Relaxed crystal structures

Cs2CdI4 (P21/m), relaxed in PBE:
{"group": "P2_1/m", "cell": {"a": 8.538, "b": 8.607, "c": 11.495, "beta": 115.96}, "sites": [["Cs", "2e", 0.1664, 0.25, 0.4511], ["Cs", "2e", 0.7022, 0.25, 0.927], ["Cd", "2e", 0.5813, 0.25, 0.2932], ["I", "2e", 0.2195, 0.25, 0.1331], ["I", "2e", 0.6765, 0.25, 0.5612], ["I", "4f", 0.2604, 0.0063, 0.7676]]}

CsPbI3 (Pnma), relaxed in PBE:
{"group": "Pnma", "cell": {"a": 10.889, "b": 4.89, "c": 18.205}, "sites": [["Cs", "4c", 0.4258, 0.25, 0.6736], ["Pb", "4c", 0.1633, 0.25, 0.4405], ["I", "4c", 0.1641, 0.25, 0.0025], ["I", "4c", 0.2922, 0.25, 0.287], ["I", "4c", 0.0247, 0.25, 0.6086]]}

CsYbI3 (Pnma), relaxed in PBE:
{"group": "Pnma", "cell": {"a": 8.819, "b": 12.389, "c": 8.631}, "sites": [["Cs", "4c", 0.0537, 0.25, 0.9851], ["Yb", "4b", 0, 0, 0.5], ["I", "4c", 0.4951, 0.25, 0.0619], ["I", "8d", 0.2913, 0.0315, 0.7074]]}

CsTl4I5 (R-3m), relaxed in PBE:
{"group": "R-3m", "cell": {"a": 6.007, "c": 41.49}, "sites": [["Cs", "3a", 0, 0, 0], ["Tl", "6c", 0, 0, 0.1976], ["Tl", "6c", 0, 0, 0.4132], ["I", "6c", 0, 0, 0.1075], ["I", "6c", 0, 0, 0.2885], ["I", "3b", 0, 0, 0.5]]}

TlI (Pm-3m), relaxed in PBE:
{"group": "Pm-3m", "cell": {"a": 4.285}, "sites": [["Tl", "1a", 0, 0, 0], ["I", "1b", 0.5, 0.5, 0.5]]}

TlI (Cmcm), relaxed in PBE:
{"group": "Cmcm", "cell": {"a": 4.755, "b": 13.498, "c": 5.291}, "sites": [["Tl", "4c", 0, 0.3825, 0.25], ["I", "4c", 0, 0.1332, 0.25]]}

CsTl4I5 (R-3m), relaxed in PBE:
{"group": "R-3m", "cell": {"a": 5.137, "c": 62.938}, "sites": [["Cs", "3a", 0, 0, 0], ["Tl", "6c", 0, 0, 0.1985], ["Tl", "6c", 0, 0, 0.4044], ["I", "6c", 0, 0, 0.103], ["I", "6c", 0, 0, 0.2944], ["I", "3b", 0, 0, 0.5]]}

CsTl4I5 (C2/m), relaxed in PBE:
{"group": "C2/m", "cell": {"a": 17.02, "b": 5.132, "c": 12.644, "beta": 119.56}, "sites": [["Cs", "2a", 0, 0, 0], ["Tl", "4i", 0.4026, 0, 0.5989], ["Tl", "4i", 0.7994, 0, 0.2085], ["I", "4i", 0.205, 0, 0.3165], ["I", "4i", 0.6113, 0, 0.8911], ["I", "2c", 0, 0, 0.5]]}

CsTl4I5 (Cmcm), relaxed in PBE:
{"group": "Cmcm", "cell": {"a": 4.859, "b": 14.099, "c": 26.967}, "sites": [["Cs", "4c", 0, 0.4011, 0.25], ["Tl", "8f", 0, 0.635, 0.1465], ["Tl", "8f", 0, 0.3776, 0.0459], ["I", "4c", 0, 0.128, 0.25], ["I", "8f", 0, 0.8685, 0.1399], ["I", "8f", 0, 0.1384, 0.0515]]}

CsTl4I5 (C2/m), relaxed in PBE:
{"group": "I2/m", "cell": {"a": 15.074, "b": 4.829, "c": 27.116, "beta": 111.77}, "sites": [["Cs", "4i", 0.1037, 0, 0.1701], ["Tl", "4i", 0.1158, 0, 0.3762], ["Tl", "4i", 0.1252, 0, 0.5759], ["Tl", "4i", 0.1381, 0, 0.9769], ["Tl", "4i", 0.1219, 0, 0.7687], ["I", "4i", 0.3782, 0, 0.2151], ["I", "4i", 0.3557, 0, 0.4306], ["I", "4i", 0.3685, 0, 0.6269], ["I", "4i", 0.3733, 0, 0.0202], ["I", "4i", 0.3603, 0, 0.8232]]}

CsPb2I5 (I4/mcm), relaxed in PBE:
{"group": "I4/mcm", "cell": {"a": 9.176, "c": 16.914}, "sites": [["Cs", "4a", 0, 0, 0.25], ["Pb", "8h", 0.1696, 0.6696, 0], ["I", "4c", 0, 0, 0], ["I", "16l", 0.1534, 0.6534, 0.3734]]}

CsCu2I3 (Cmcm), relaxed in PBE:
{"group": "Cmcm", "cell": {"a": 11.589, "b": 14.642, "c": 5.472}, "sites": [["Cs", "4c", 0, 0.6995, 0.25], ["Cu", "8e", 0.1604, 0, 0], ["I", "4c", 0, 0.101, 0.25], ["I", "8g", 0.2784, 0.8797, 0.25]]}
